Relaxed structures from a DFT study of these cases:
- the reaction C4H10O3P* + H2O → BuPO3H2 + OH* at a full inhibitor layer of butylphosphonic acid (bound by BuPO3H2 → PC4H10O3* + ½ H2; 5.4 per nm²) on bare W(110)
- H2O adsorbed on a full inhibitor layer of butylphosphonic acid (bound by BuPO3H2 → PC4H10O3* + ½ H2; 5.4 per nm²) on bare W(110)

They can include metastable forms and reference structures, such as a clean host or a free molecule. Learned potentials proposed many of the starting structures, and made any amorphous part.

A slab (C32H80O24P8W84), relaxed in r2SCAN+rVV10 with the first 42 atoms held:
228
Lattice="12.9382 0 0 -5.9863 11.47 0 0 0 32.5" pbc="T T F"
W 3.862 0.273 6
W 11.586 0.819 6
W 6.373 1.365 6
W 1.159 1.912 6
W 8.883 2.458 6
W 3.669 3.004 6
W -1.545 3.55 6
W 6.179 4.096 6
W 0.965 4.643 6
W 8.69 5.189 6
W 3.476 5.735 6
W -1.738 6.281 6
W 5.986 6.827 6
W 0.772 7.374 6
W 8.497 7.92 6
W 3.283 8.466 6
W -1.931 9.012 6
W 5.793 9.558 6
W 0.579 10.104 6
W -4.635 10.651 6
W 3.09 11.197 6
W 0 0 8.235
W 7.724 0.546 8.235
W 2.51 1.092 8.235
W 10.235 1.639 8.235
W 5.021 2.185 8.235
W -0.193 2.731 8.235
W 7.531 3.277 8.235
W 2.317 3.823 8.235
W 10.042 4.37 8.235
W 4.828 4.916 8.235
W -0.386 5.462 8.235
W 7.338 6.008 8.235
W 2.124 6.554 8.235
W -3.09 7.101 8.235
W 4.635 7.647 8.235
W -0.579 8.193 8.235
W 7.145 8.739 8.235
W 1.931 9.285 8.235
W -3.283 9.832 8.235
W 4.441 10.378 8.235
W -0.772 10.924 8.235
W -1.931 9.016 10.444
W 3.858 0.282 10.467
W 11.595 0.835 10.471
W 6.378 1.37 10.479
W 1.154 1.904 10.477
W 8.903 2.472 10.469
W 3.67 3.011 10.481
W -1.55 3.525 10.459
W 6.182 4.108 10.479
W 0.97 4.639 10.475
W 8.69 5.181 10.478
W 3.483 5.741 10.478
W -1.728 6.273 10.454
W 5.978 6.823 10.477
W 0.786 7.394 10.464
W 8.484 7.908 10.451
W 3.275 8.456 10.462
W 5.78 9.556 10.476
W 0.573 10.1 10.455
W -4.647 10.653 10.46
W 3.089 11.199 10.476
W -0.393 5.441 12.548
W 7.699 0.549 12.604
W 2.346 3.831 12.638
W -3.054 7.132 12.616
W -3.306 9.812 12.579
W 4.426 10.367 12.582
W -0.793 10.919 12.64
W 2.534 1.056 12.679
W 10.241 1.641 12.711
W 5.022 2.196 12.675
W -0.184 2.709 12.701
W 7.557 3.281 12.674
W 10.056 4.371 12.703
W 4.858 4.932 12.724
W 7.384 5.997 12.704
W 2.078 6.574 12.663
W 4.601 7.641 12.692
W -0.576 8.186 12.666
W 7.118 8.715 12.668
W 1.935 9.329 12.692
W 6.952 11.466 12.68
O 9.981 1.269 14.804
O 0.029 2.678 14.835
O 7.513 3.171 14.759
O 9.944 4.727 14.827
O 7.688 5.985 14.79
O -3.046 7.244 14.778
O 4.5 7.521 14.846
O -0.45 8.121 14.791
O 7.128 8.759 14.775
O 1.849 9.271 14.817
O -0.996 10.893 14.797
O 6.922 11.303 14.838
O 2.742 0.794 14.883
O 5.087 2.266 14.853
O 5.071 5.066 14.864
O 1.675 6.739 14.871
O -3.275 9.776 14.871
O 2.415 3.625 14.993
H 3.06 2.889 15.105
H -3.035 8.803 15.054
H 6.345 0.124 15.234
P 9.142 5.991 15.26
P 0.993 8.106 15.291
P -2.426 11.058 15.31
O 7.087 0.784 15.364
P 6.499 2.269 15.423
H 0.909 5.645 15.423
H 4.658 8.972 15.364
P 6.571 9.968 15.498
O 4.998 9.885 15.64
P 0.977 3.448 15.695
P 4.715 6.266 15.712
H 12.271 0.925 15.836
H 9.993 3.704 15.819
H 2.644 6.187 15.946
O 0.494 4.884 15.992
P 10.255 1.564 16.245
O 3.412 5.965 16.549
O 11.731 1.209 16.633
O 10.002 3.046 16.624
H 6.779 6.969 16.613
C 5.801 6.788 17.047
H 1.646 1.672 17.05
C 6.496 2.818 17.133
H 5.988 3.782 17.066
H -1.801 5.097 17.123
C 9.153 5.964 17.058
C 0.979 8.077 17.097
H -4.82 10.677 17.085
C -2.272 11.039 17.099
H -1.683 8.961 17.205
C 7.293 9.966 17.156
H 4.672 0.062 17.263
H 8.304 0.608 17.252
C 1.233 2.661 17.27
H 8.496 5.133 17.331
H 5.368 7.772 17.273
H 3.122 8.241 17.31
H 7.746 8.976 17.255
H 7.549 3.031 17.35
H 8.672 6.878 17.419
H 0.821 7.036 17.396
H 0.1 8.633 17.422
H 2.958 0.217 17.548
C 9.363 0.652 17.497
H 2.248 9.741 17.492
H 3.767 11.103 17.454
H 0.227 2.485 17.657
C -2.418 5.773 17.717
H -1.881 6.726 17.741
C 2.223 8.681 17.745
C -2.239 9.686 17.806
H 3.087 3.589 17.929
H -3.248 9.281 17.902
H 4.812 1.868 18.084
H 6.313 0.959 18.219
C 5.889 1.971 18.242
C 2.063 3.436 18.287
H 6.618 5.212 18.28
C 5.857 5.989 18.349
H 5.972 11.24 18.284
H 1.638 4.436 18.406
C 6.472 10.28 18.402
H 4.903 5.483 18.529
H 5.687 9.529 18.541
C 9.602 1.288 18.871
H 9.101 2.259 18.904
H 10.669 1.505 19.012
H -0.788 3.988 19.087
H 9.695 4.339 19.063
C -2.569 5.199 19.123
H -0.596 10.218 19.085
H 3.086 6.501 19.229
C -1.622 9.846 19.193
H 7.111 7.433 19.32
C 2.268 8.508 19.262
H 2.642 1.787 19.545
H 1.352 6.548 19.497
C 6.193 6.877 19.542
H -1.034 7.789 19.54
H -4.816 11.116 19.486
C 6.12 2.575 19.624
C 2.067 2.717 19.634
H 3.167 9.009 19.633
C 7.367 10.334 19.637
H 5.618 3.545 19.672
C -1.249 4.745 19.726
C 2.289 7.059 19.726
H 5.402 7.627 19.665
H 1.419 9.03 19.722
H 7.924 9.395 19.738
H -2.168 10.634 19.726
H 8.085 0.111 19.837
H 7.187 2.786 19.75
H -0.542 5.573 19.818
H -3.058 5.93 19.778
H 1.042 2.413 19.878
C 9.119 0.423 20.024
C -1.624 8.572 20.021
H -2.64 8.19 20.147
H 3.724 10.974 20.05
H 3.618 3.947 20.524
H 4.564 1.472 20.656
H -1.384 4.312 20.72
H 7.168 5.361 20.748
H 12.052 0.099 20.846
H 6.159 0.732 20.771
C 5.63 1.687 20.758
C 2.618 3.577 20.761
C 6.369 6.101 20.839
H 2.442 6.991 20.805
H 1.978 4.446 20.925
C 6.592 10.614 20.915
H -1.204 8.742 21.015
H 5.452 5.569 21.106
H 5.843 9.838 21.097
C 9.217 1.134 21.366
H 8.599 2.035 21.383
H 10.246 1.441 21.57
H 5.779 2.164 21.729
H 2.682 3.021 21.699
H 6.619 6.765 21.669
H 7.248 10.655 21.786
H 8.892 0.492 22.188

A slab (C32H82O25P8W84), relaxed in r2SCAN+rVV10 with the first 42 atoms held:
231
Lattice="12.9382 0 0 -5.9863 11.47 0 0 0 32.5" pbc="T T F"
W 3.862 0.273 6
W 11.586 0.819 6
W 6.373 1.365 6
W 1.159 1.912 6
W 8.883 2.458 6
W 3.669 3.004 6
W -1.545 3.55 6
W 6.179 4.096 6
W 0.965 4.643 6
W 8.69 5.189 6
W 3.476 5.735 6
W -1.738 6.281 6
W 5.986 6.827 6
W 0.772 7.374 6
W 8.497 7.92 6
W 3.283 8.466 6
W -1.931 9.012 6
W 5.793 9.558 6
W 0.579 10.104 6
W -4.635 10.651 6
W 3.09 11.197 6
W 0 0 8.235
W 7.724 0.546 8.235
W 2.51 1.092 8.235
W 10.235 1.639 8.235
W 5.021 2.185 8.235
W -0.193 2.731 8.235
W 7.531 3.277 8.235
W 2.317 3.823 8.235
W 10.042 4.37 8.235
W 4.828 4.916 8.235
W -0.386 5.462 8.235
W 7.338 6.008 8.235
W 2.124 6.554 8.235
W -3.09 7.101 8.235
W 4.635 7.647 8.235
W -0.579 8.193 8.235
W 7.145 8.739 8.235
W 1.931 9.285 8.235
W -3.283 9.832 8.235
W 4.441 10.378 8.235
W -0.772 10.924 8.235
W 0.779 7.382 10.449
W -1.939 9.014 10.444
W 0.562 10.098 10.431
W 3.856 0.284 10.464
W 11.593 0.822 10.493
W 6.376 1.381 10.469
W 1.153 1.9 10.485
W 8.909 2.478 10.464
W 3.674 3.014 10.485
W -1.543 3.524 10.458
W 6.186 4.113 10.482
W 0.975 4.634 10.475
W 8.693 5.185 10.481
W 3.486 5.744 10.479
W -1.728 6.269 10.451
W 5.979 6.827 10.487
W 8.482 7.91 10.459
W 3.28 8.46 10.46
W 5.788 9.552 10.479
W -4.652 10.651 10.478
W 3.088 11.205 10.46
W -0.385 5.44 12.544
W 7.706 0.565 12.554
W 2.36 3.833 12.644
W -3.053 7.135 12.625
W 1.87 9.304 12.601
W -3.297 9.815 12.589
W 4.378 10.386 12.624
W -0.78 10.923 12.614
W 2.542 1.054 12.674
W 10.245 1.668 12.701
W 5.042 2.206 12.681
W -0.173 2.704 12.709
W 7.574 3.278 12.682
W 10.07 4.379 12.704
W 4.868 4.931 12.74
W 7.394 5.995 12.711
W 2.077 6.571 12.657
W 4.605 7.649 12.721
W -0.59 8.173 12.657
W 7.129 8.718 12.702
W 6.948 11.449 12.724
O 0.043 2.68 14.849
O 7.553 3.161 14.766
O 9.972 4.735 14.831
O 7.707 5.962 14.797
O 1.7 6.76 14.847
O -3.044 7.248 14.766
O 4.524 7.534 14.815
O -0.472 8.088 14.825
O 7.25 8.747 14.812
O 1.737 9.302 14.775
O 3.888 10.44 14.79
O -0.909 10.917 14.751
O 2.801 0.828 14.884
O 5.143 2.253 14.87
O 5.092 5.075 14.854
O -3.172 9.823 14.927
H 3.001 9.97 14.927
O 6.955 11.236 14.929
H 3.782 11.43 14.929
O 10.021 1.464 14.975
O 2.434 3.605 15.01
H 3.029 2.823 15.09
H -2.887 8.871 15.09
H 6.396 0.143 15.271
P 9.159 5.996 15.265
P 0.973 8.08 15.294
P -2.316 11.127 15.306
H 0.934 5.632 15.404
O 7.121 0.792 15.516
P 6.542 2.284 15.468
P 0.993 3.447 15.708
P 4.756 6.3 15.692
H 4.76 9.916 15.738
P 6.894 9.907 15.718
H 12.364 0.771 15.873
H 10.3 3.872 15.862
H 2.689 6.179 15.947
O 0.524 4.895 15.987
P 10.483 1.754 16.387
O 5.51 9.743 16.414
O 3.457 5.992 16.547
H 6.803 7.049 16.575
O 11.89 1.175 16.687
O 10.479 3.263 16.708
C 5.843 6.815 17.026
H 3.239 8.474 17.033
H -4.241 10.668 17.03
H 4.904 0.32 17.098
H 1.588 1.684 17.142
H 5.974 3.848 17.057
H -1.642 5.429 17.111
C 9.208 5.998 17.061
C 1.124 8.078 17.096
C -2.021 11.237 17.078
C 6.536 2.918 17.153
H -1.351 9.2 17.202
C -5.039 9.959 17.213
C 1.26 2.714 17.311
H 7.58 3.206 17.322
H 5.383 7.78 17.258
H -4.575 8.972 17.303
H 2.242 9.895 17.262
H 8.711 5.075 17.37
H 8.589 6.822 17.422
H 1.156 7.033 17.416
H 8.469 1.073 17.531
H 0.227 8.508 17.531
H 3.226 0.413 17.557
H -1.938 7.076 17.598
C 2.361 8.849 17.562
H 3.8 11.374 17.641
C 9.54 0.969 17.693
C -2.331 6.058 17.675
H 0.267 2.641 17.758
H 3.206 3.549 17.811
C -1.832 9.936 17.85
H -2.797 9.508 18.115
C 2.196 3.492 18.231
H 6.745 5.267 18.24
H 6.438 1.078 18.287
H 4.947 2.003 18.297
C 6.036 2.096 18.336
H 1.85 4.527 18.303
C 5.974 6.031 18.328
H 6.716 11.329 18.374
C 7.168 10.343 18.501
H 5.039 5.512 18.566
H 6.34 9.654 18.675
H 0 10.429 18.867
H -0.625 4.31 19.045
H 3.313 6.728 19.041
C 9.965 1.543 19.05
H 11.059 1.603 19.108
H 9.606 2.573 19.126
C -2.346 5.598 19.133
C 2.625 8.786 19.066
C -1.031 10.161 19.128
H 9.91 4.745 19.22
H 7.253 7.516 19.204
H 3.586 9.281 19.246
H -0.234 5.964 19.496
C 6.351 6.958 19.482
H 2.755 1.909 19.587
C 2.23 2.872 19.626
C -0.972 5.169 19.625
C 2.671 7.376 19.64
H 5.561 7.706 19.611
H -0.639 8.074 19.572
H 1.877 9.376 19.607
H -4.026 11.049 19.561
H -1.442 11.034 19.649
C 6.421 2.71 19.679
H 7.509 2.832 19.719
H 6.005 3.717 19.743
H 1.679 6.92 19.66
C -4.862 10.358 19.724
H -2.76 6.385 19.774
H 1.204 2.642 19.94
H -4.414 9.367 19.869
H 8.39 0.507 20.083
C -1.039 8.963 20.063
C 9.454 0.726 20.228
H 3.977 11.228 20.239
H 3.887 4.072 20.346
H -2.056 8.729 20.385
C 2.878 3.788 20.653
H -0.982 4.888 20.681
H 7.406 5.508 20.705
H 3.046 7.38 20.667
H 2.299 4.707 20.763
C 6.592 6.233 20.798
H -0.077 0.289 20.856
H 6.38 0.887 20.864
H 4.86 1.776 20.858
C 5.946 1.889 20.869
H -0.438 9.146 20.956
C 7.313 10.764 20.977
H 5.699 5.691 21.121
H 6.494 10.066 21.174
C 9.663 1.437 21.557
H 9.122 2.388 21.581
H 2.947 3.313 21.634
H 6.86 6.933 21.593
H 10.721 1.658 21.719
H 6.219 2.366 21.813
H -4.983 10.786 21.86
H 9.315 0.833 22.397

A slab (C32H82O25P8W84), relaxed in r2SCAN+rVV10 with the first 42 atoms held:
231
Lattice="12.9382 0 0 -5.9863 11.47 0 0 0 32.5" pbc="T T F"
W 3.862 0.273 6
W 11.586 0.819 6
W 6.373 1.365 6
W 1.159 1.912 6
W 8.883 2.458 6
W 3.669 3.004 6
W -1.545 3.55 6
W 6.179 4.096 6
W 0.965 4.643 6
W 8.69 5.189 6
W 3.476 5.735 6
W -1.738 6.281 6
W 5.986 6.827 6
W 0.772 7.374 6
W 8.497 7.92 6
W 3.283 8.466 6
W -1.931 9.012 6
W 5.793 9.558 6
W 0.579 10.104 6
W -4.635 10.651 6
W 3.09 11.197 6
W 0 0 8.235
W 7.724 0.546 8.235
W 2.51 1.092 8.235
W 10.235 1.639 8.235
W 5.021 2.185 8.235
W -0.193 2.731 8.235
W 7.531 3.277 8.235
W 2.317 3.823 8.235
W 10.042 4.37 8.235
W 4.828 4.916 8.235
W -0.386 5.462 8.235
W 7.338 6.008 8.235
W 2.124 6.554 8.235
W -3.09 7.101 8.235
W 4.635 7.647 8.235
W -0.579 8.193 8.235
W 7.145 8.739 8.235
W 1.931 9.285 8.235
W -3.283 9.832 8.235
W 4.441 10.378 8.235
W -0.772 10.924 8.235
W 0.78 7.382 10.448
W -1.94 9.014 10.444
W 0.562 10.099 10.431
W 3.855 0.284 10.465
W 11.593 0.821 10.493
W 6.376 1.381 10.469
W 1.153 1.9 10.485
W 8.91 2.478 10.464
W 3.675 3.014 10.486
W -1.543 3.524 10.458
W 6.186 4.113 10.483
W 0.975 4.634 10.475
W 8.693 5.185 10.481
W 3.487 5.744 10.48
W -1.728 6.269 10.45
W 5.979 6.827 10.488
W 8.482 7.909 10.459
W 3.281 8.46 10.46
W 5.788 9.552 10.479
W -4.652 10.651 10.478
W 3.088 11.205 10.459
W -0.386 5.439 12.543
W 7.706 0.565 12.554
W 2.361 3.834 12.643
W -3.054 7.133 12.624
W 1.87 9.305 12.599
W -3.298 9.814 12.59
W 4.378 10.385 12.623
W -0.781 10.923 12.613
W 2.542 1.053 12.676
W 10.247 1.666 12.7
W 5.043 2.207 12.682
W -0.171 2.704 12.71
W 7.574 3.276 12.681
W 10.071 4.377 12.703
W 4.868 4.933 12.743
W 7.394 5.994 12.711
W 2.076 6.573 12.655
W 4.606 7.649 12.722
W -0.592 8.174 12.653
W 7.13 8.717 12.703
W 6.947 11.447 12.725
O 0.059 2.675 14.849
O 7.559 3.155 14.762
O 9.968 4.727 14.83
O 7.705 5.961 14.798
O 1.686 6.767 14.843
O -3.043 7.242 14.76
O 4.542 7.547 14.818
O -0.483 8.096 14.82
O 7.249 8.741 14.816
O 1.731 9.307 14.772
O 3.893 10.43 14.79
O -0.909 10.917 14.75
O 2.801 0.824 14.885
O 5.148 2.254 14.881
O 5.089 5.083 14.862
O -3.17 9.821 14.934
H 3.002 9.968 14.925
O 6.935 11.228 14.927
H 3.793 11.421 14.931
O 10.029 1.452 14.978
O 2.444 3.618 14.996
H 3.068 2.862 15.094
H -2.879 8.872 15.091
H 6.398 0.138 15.263
P 9.159 5.992 15.262
P 0.961 8.088 15.29
P -2.314 11.127 15.31
H 0.931 5.631 15.407
O 7.127 0.784 15.505
P 6.552 2.278 15.469
P 1.009 3.445 15.704
P 4.752 6.311 15.696
H 4.756 9.892 15.746
P 6.886 9.9 15.719
H 12.368 0.772 15.877
H 10.284 3.864 15.862
H 2.677 6.219 15.912
O 0.529 4.889 15.989
P 10.486 1.747 16.39
O 5.506 9.725 16.422
O 3.434 6.019 16.526
O 11.901 1.186 16.691
O 10.459 3.255 16.711
H 6.819 6.923 16.674
H 6.039 3.856 17.048
H -4.293 10.746 17.03
H 4.922 0.303 17.104
H 1.65 1.691 17.125
H -1.634 5.419 17.051
C 9.222 6.013 17.056
C 5.821 6.774 17.072
C 1.103 8.087 17.09
H 3.221 8.471 17.065
C -2.014 11.238 17.082
C 6.573 2.911 17.153
H -1.377 9.191 17.22
C -5.045 9.986 17.21
C 1.302 2.712 17.303
H 7.626 3.172 17.316
H 5.425 7.77 17.288
H -4.522 9.029 17.286
H 2.228 9.902 17.256
H 8.692 5.117 17.396
H 8.639 6.868 17.4
H 1.136 7.042 17.411
H 8.479 1.041 17.536
H 0.202 8.515 17.519
H 3.245 0.429 17.558
C -2.303 6.044 17.642
H -1.9 7.059 17.57
C 2.334 8.859 17.57
H 3.825 11.358 17.646
C 9.552 0.95 17.697
H 0.315 2.615 17.759
H 3.237 3.577 17.778
C -1.855 9.936 17.86
H -2.829 9.524 18.113
C 2.233 3.512 18.21
H 6.432 1.085 18.299
H 4.961 2.04 18.3
C 6.052 2.111 18.342
H 1.873 4.543 18.272
H 6.582 5.202 18.339
H 6.514 11.194 18.334
H 4.838 5.365 18.381
C 5.773 5.931 18.351
C 7.143 10.318 18.503
H 6.462 9.503 18.759
H -0.603 4.223 18.926
H -0.039 10.427 18.906
C 9.974 1.534 19.051
H 11.066 1.608 19.105
H 9.603 2.56 19.125
C -2.277 5.563 19.094
H 3.13 6.713 19.079
C 2.563 8.808 19.081
C -1.071 10.148 19.15
H 9.957 4.73 19.197
H 7.812 7.677 19.192
H 3.539 9.264 19.278
H -0.143 5.863 19.358
H -4.167 11.4 19.404
C -0.897 5.089 19.522
H 2.838 1.961 19.582
C 2.291 2.911 19.612
C 5.903 6.741 19.646
H 5.292 7.646 19.576
H -0.673 8.053 19.56
H 1.828 9.436 19.597
C 6.45 2.71 19.691
H 7.54 2.813 19.728
H 1.512 7.012 19.702
C 2.53 7.405 19.672
C -4.865 10.6 19.677
H -1.497 11.008 19.679
H 6.049 3.723 19.776
H -2.636 6.352 19.762
H 1.274 2.663 19.938
H -4.251 9.72 19.898
C 7.34 7.1 19.99
H 8.414 0.485 20.094
H 7.937 6.195 20.133
C -1.083 8.932 20.063
C 9.475 0.716 20.235
H 4.009 11.223 20.248
H 3.93 4.152 20.308
H -2.104 8.685 20.368
H 5.479 6.157 20.472
C 2.928 3.853 20.624
H -0.867 4.808 20.577
H 12.693 0.439 20.728
H 2.332 4.763 20.725
H 2.909 7.398 20.696
H 6.379 0.865 20.839
H 4.879 1.788 20.865
C 5.968 1.877 20.87
H 7.401 7.693 20.905
C -5.641 11.009 20.921
H -0.494 9.101 20.967
H 6.602 10.221 21.223
C 9.681 1.436 21.56
H 9.129 2.379 21.582
H 3.011 3.392 21.609
H 10.737 1.67 21.718
H 6.259 2.326 21.821
H -4.981 11.216 21.766
H 9.344 0.831 22.404

A slab (C32H80O24P8W84), relaxed in r2SCAN+rVV10 with the first 42 atoms held:
228
Lattice="12.9382 0 0 -5.9863 11.47 0 0 0 32.5" pbc="T T F"
W 3.862 0.273 6
W 11.586 0.819 6
W 6.373 1.365 6
W 1.159 1.912 6
W 8.883 2.458 6
W 3.669 3.004 6
W -1.545 3.55 6
W 6.179 4.096 6
W 0.965 4.643 6
W 8.69 5.189 6
W 3.476 5.735 6
W -1.738 6.281 6
W 5.986 6.827 6
W 0.772 7.374 6
W 8.497 7.92 6
W 3.283 8.466 6
W -1.931 9.012 6
W 5.793 9.558 6
W 0.579 10.104 6
W -4.635 10.651 6
W 3.09 11.197 6
W 0 0 8.235
W 7.724 0.546 8.235
W 2.51 1.092 8.235
W 10.235 1.639 8.235
W 5.021 2.185 8.235
W -0.193 2.731 8.235
W 7.531 3.277 8.235
W 2.317 3.823 8.235
W 10.042 4.37 8.235
W 4.828 4.916 8.235
W -0.386 5.462 8.235
W 7.338 6.008 8.235
W 2.124 6.554 8.235
W -3.09 7.101 8.235
W 4.635 7.647 8.235
W -0.579 8.193 8.235
W 7.145 8.739 8.235
W 1.931 9.285 8.235
W -3.283 9.832 8.235
W 4.441 10.378 8.235
W -0.772 10.924 8.235
W -1.93 9.012 10.446
W 0.571 10.097 10.448
W 3.856 0.279 10.467
W 11.596 0.839 10.468
W 6.377 1.372 10.473
W 1.153 1.902 10.483
W 8.904 2.478 10.467
W 3.669 3.01 10.48
W -1.548 3.525 10.464
W 6.184 4.11 10.481
W 0.969 4.639 10.475
W 8.69 5.179 10.485
W 3.482 5.744 10.478
W -1.728 6.269 10.458
W 5.98 6.826 10.477
W 0.785 7.392 10.466
W 8.486 7.906 10.453
W 3.276 8.458 10.457
W 5.784 9.559 10.477
W -4.645 10.65 10.462
W 3.089 11.202 10.468
W 7.706 0.553 12.57
W 2.348 3.831 12.634
W -0.392 5.435 12.557
W -3.048 7.117 12.623
W -3.298 9.802 12.579
W 4.424 10.373 12.57
W -0.782 10.929 12.638
W 2.528 1.042 12.685
W 10.238 1.645 12.711
W 5.004 2.2 12.664
W -0.177 2.703 12.707
W 7.532 3.274 12.689
W 10.048 4.356 12.72
W 4.859 4.945 12.713
W 7.386 6.003 12.706
W 2.079 6.58 12.661
W 4.602 7.651 12.693
W -0.57 8.185 12.669
W 7.121 8.719 12.68
W 1.937 9.332 12.682
W 6.949 11.468 12.694
O 9.934 1.205 14.787
O 4.95 2.338 14.839
O 7.383 3.193 14.774
O 9.88 4.669 14.844
O 5.115 5.098 14.842
O 7.676 6.007 14.795
O -3.023 7.198 14.782
O 4.519 7.544 14.848
O -0.441 8.159 14.8
O 7.126 8.787 14.777
O 1.867 9.3 14.8
O -0.982 10.901 14.779
O 6.893 11.327 14.79
O 2.732 0.741 14.895
O 0.137 2.612 14.908
O 2.487 3.642 14.944
O 1.664 6.77 14.902
O -3.237 9.733 14.866
H 3.269 3.05 15.113
H -2.996 8.763 15.054
H 6.188 0.233 15.338
P 9.129 5.966 15.266
P 1.002 8.152 15.298
P -2.41 11.025 15.314
H 0.926 5.648 15.446
H 4.693 8.986 15.395
P 6.331 2.386 15.501
P 6.587 10.019 15.493
O 6.861 0.905 15.67
P 1.099 3.443 15.711
P 4.73 6.282 15.703
O 5.024 9.891 15.701
H 9.608 3.578 15.849
H -0.755 1.693 15.897
H 2.647 6.217 15.876
O 0.547 4.856 15.995
P 10.077 1.509 16.248
O 3.406 5.923 16.473
O 9.503 2.909 16.617
O 11.59 1.476 16.672
H 6.791 6.834 16.773
H 2.434 11.461 16.836
H -4.691 10.695 16.936
H 5.571 3.944 17.046
H -1.885 4.886 17.021
H 2.036 1.798 17.071
C 9.168 5.948 17.065
C 5.759 6.784 17.107
C 0.985 8.253 17.101
C 7.381 10.055 17.111
C -2.205 10.969 17.102
C 6.194 3.058 17.158
H 5.421 7.82 17.24
H -1.626 8.882 17.219
H 7.766 9.041 17.249
H 2.811 9.351 17.216
C 1.438 2.687 17.291
H 0.317 9.093 17.314
H -1.224 11.423 17.262
C 9.284 0.374 17.377
H 7.204 3.398 17.404
H 8.429 5.205 17.382
H 8.815 6.918 17.428
H 0.503 7.35 17.493
H 3.991 11.016 17.517
H 3.057 0.16 17.583
H 2.989 7.666 17.645
H 0.471 2.327 17.656
C -2.4 5.606 17.657
H -1.769 6.501 17.66
C 2.339 8.533 17.757
H -3.24 9.202 17.793
C -2.225 9.602 17.783
H 3.108 3.855 18.035
H 4.6 1.947 18.101
H 6.174 1.177 18.201
H 6.135 11.45 18.183
C 5.665 2.144 18.259
C 2.089 3.593 18.336
H 1.541 4.539 18.386
H 4.571 5.579 18.448
C 5.561 6.041 18.437
C 6.673 10.524 18.377
H 6.289 5.234 18.521
H 8.368 1.938 18.552
C 8.869 0.984 18.719
H 5.931 9.782 18.694
H -0.754 3.792 18.932
H 9.728 4.176 19.014
C -2.516 5.023 19.06
H 7.57 7.858 19.108
H 1.429 0.077 19.165
H 8.13 0.32 19.18
H 10.788 1.81 19.247
C 2.233 8.863 19.244
C -1.721 9.731 19.217
H -0.678 10.07 19.201
H 1.467 9.63 19.405
H -1.28 7.637 19.544
C -5.246 10.759 19.492
C -1.177 4.548 19.598
H 5.064 7.812 19.562
H 3.179 9.309 19.575
H -4.635 9.862 19.626
C 10.015 1.178 19.7
H 2.77 2.069 19.694
C 5.862 2.714 19.661
C 2.093 2.931 19.71
H -0.457 5.369 19.657
H -2.959 5.756 19.743
C 5.697 6.925 19.675
H -2.283 10.53 19.715
H 6.895 3.069 19.762
H 5.227 3.594 19.791
H 0.982 7.179 19.81
H 10.484 0.207 19.883
H 1.096 2.527 19.915
H 2.709 6.883 19.97
C 7.135 7.328 19.958
C -1.841 8.445 20.016
H 7.75 6.442 20.138
C 1.93 7.639 20.097
H -2.884 8.123 20.081
H 5.303 6.378 20.539
H -1.266 4.11 20.595
H 3.441 4.37 20.627
H 6.228 0.828 20.662
H 4.541 1.332 20.696
H 12.552 0.648 20.758
C 5.57 1.696 20.754
C 2.482 3.887 20.829
H 7.214 7.979 20.83
C 7.083 11.159 20.828
H 9.138 2.779 20.876
H 1.736 4.678 20.934
C 9.559 1.78 21.02
H -1.462 8.565 21.033
H 1.868 7.884 21.16
H 6.354 10.417 21.168
H 8.787 1.161 21.486
H -5.088 11.25 21.599
H 10.385 1.869 21.729
H 5.716 2.122 21.749
H 2.565 3.371 21.787
